Relaxed crystal structures

Li8P2Se (Immm), relaxed in HSE06:
{"group": "Immm", "cell": {"a": 4.174, "b": 5.948, "c": 12.645}, "sites": [["Li", "4g", 0, 0.2866, 0], ["Li", "4i", 0, 0, 0.1808], ["Li", "8l", 0, 0.2311, 0.3419], ["P", "4j", 0.5, 0, 0.3229], ["Se", "2b", 0, 0.5, 0.5]]}

Li2CuP (F-43m), relaxed in HSE06:
{"group": "F-43m", "cell": {"a": 5.77}, "sites": [["P", "4a", 0, 0, 0], ["Cu", "4c", 0.25, 0.25, 0.25], ["Li", "4d", 0.75, 0.75, 0.75], ["Li", "4b", 0.5, 0.5, 0.5]]}

LiBaP (P63/mmc), relaxed in HSE06:
{"group": "P6_3/mmc", "cell": {"a": 4.504, "c": 8.674}, "sites": [["Ba", "2a", 0, 0, 0], ["Li", "2d", "1/3", "2/3", 0.75], ["P", "2c", "1/3", "2/3", 0.25]]}

Li2BaSrP2 (P-3m1), relaxed in HSE06:
{"group": "P-3m1", "cell": {"a": 4.437, "c": 8.324}, "sites": [["Sr", "1a", 0, 0, 0], ["Ba", "1b", 0, 0, 0.5], ["Li", "2d", "1/3", "2/3", 0.7732], ["P", "2d", "1/3", "2/3", 0.236]]}

Li2CuAlP2 (P-4m2), relaxed in HSE06:
{"group": "P-4m2", "cell": {"a": 3.969, "c": 5.688}, "sites": [["Cu", "1a", 0, 0, 0], ["Al", "1c", 0.5, 0.5, 0.5], ["Li", "1b", 0.5, 0.5, 0], ["Li", "1d", 0, 0, 0.5], ["P", "2g", 0, 0.5, 0.2544]]}

Li5TiP3 (Imm2), relaxed in HSE06:
{"group": "Imm2", "cell": {"a": 4.102, "b": 12.278, "c": 5.914}, "sites": [["Ti", "2a", 0, 0, 0], ["Li", "2a", 0, 0, 0.5068], ["Li", "4d", 0, 0.3367, 0.0247], ["Li", "4d", 0, 0.3205, 0.5201], ["P", "2b", 0, 0.5, 0.7312], ["P", "4d", 0, 0.1559, 0.7802]]}

Li4Ba3SrP4 (P-3m1), relaxed in HSE06:
{"group": "P-3m1", "cell": {"a": 4.469, "c": 17.007}, "sites": [["Sr", "1a", 0, 0, 0], ["Ba", "2c", 0, 0, 0.2433], ["Ba", "1b", 0, 0, 0.5], ["P", "2d", "1/3", "2/3", 0.1146], ["P", "2d", "1/3", "2/3", 0.6283], ["Li", "2d", "1/3", "2/3", 0.8903], ["Li", "2d", "1/3", "2/3", 0.3717]]}

Li2BaSrP2 (Pnnm), relaxed in HSE06:
{"group": "Pnnm", "cell": {"a": 8.383, "b": 7.7, "c": 4.42}, "sites": [["Sr", "2a", 0, 0, 0], ["Ba", "2d", 0, 0.5, 0.5], ["P", "4g", 0.2591, 0.3364, 0], ["Li", "4g", 0.2521, 0.669, 0]]}

Li2Ba2AsP (Pmmn), relaxed in HSE06:
{"group": "Pmmn", "origin": 2, "cell": {"a": 4.561, "b": 8.753, "c": 7.896}, "sites": [["Ba", "4e", 0.25, -0.0003, 0.7531], ["Li", "2a", 0.25, 0.25, 0.0778], ["P", "2b", 0.25, 0.75, 0.0827], ["As", "2a", 0.25, 0.25, 0.4162], ["Li", "2b", 0.25, 0.75, 0.4109]]}

LiBaP (P-6m2), relaxed in HSE06:
{"group": "P-6m2", "cell": {"a": 4.401, "c": 4.496}, "sites": [["Ba", "1a", 0, 0, 0], ["P", "1d", "1/3", "2/3", 0.5], ["Li", "1f", "2/3", "1/3", 0.5]]}

LiBaP (P4/nmm), relaxed in HSE06:
{"group": "P4/nmm", "origin": 2, "cell": {"a": 4.538, "c": 7.125}, "sites": [["Li", "2a", 0.75, 0.25, 0], ["P", "2c", 0.25, 0.25, 0.2023], ["Ba", "2c", 0.25, 0.25, 0.6844]]}

LiSrP (P4/nmm), relaxed in HSE06:
{"group": "P4/nmm", "origin": 2, "cell": {"a": 4.358, "c": 6.824}, "sites": [["Li", "2a", 0.75, 0.25, 0], ["P", "2c", 0.25, 0.25, 0.2166], ["Sr", "2c", 0.25, 0.25, 0.679]]}
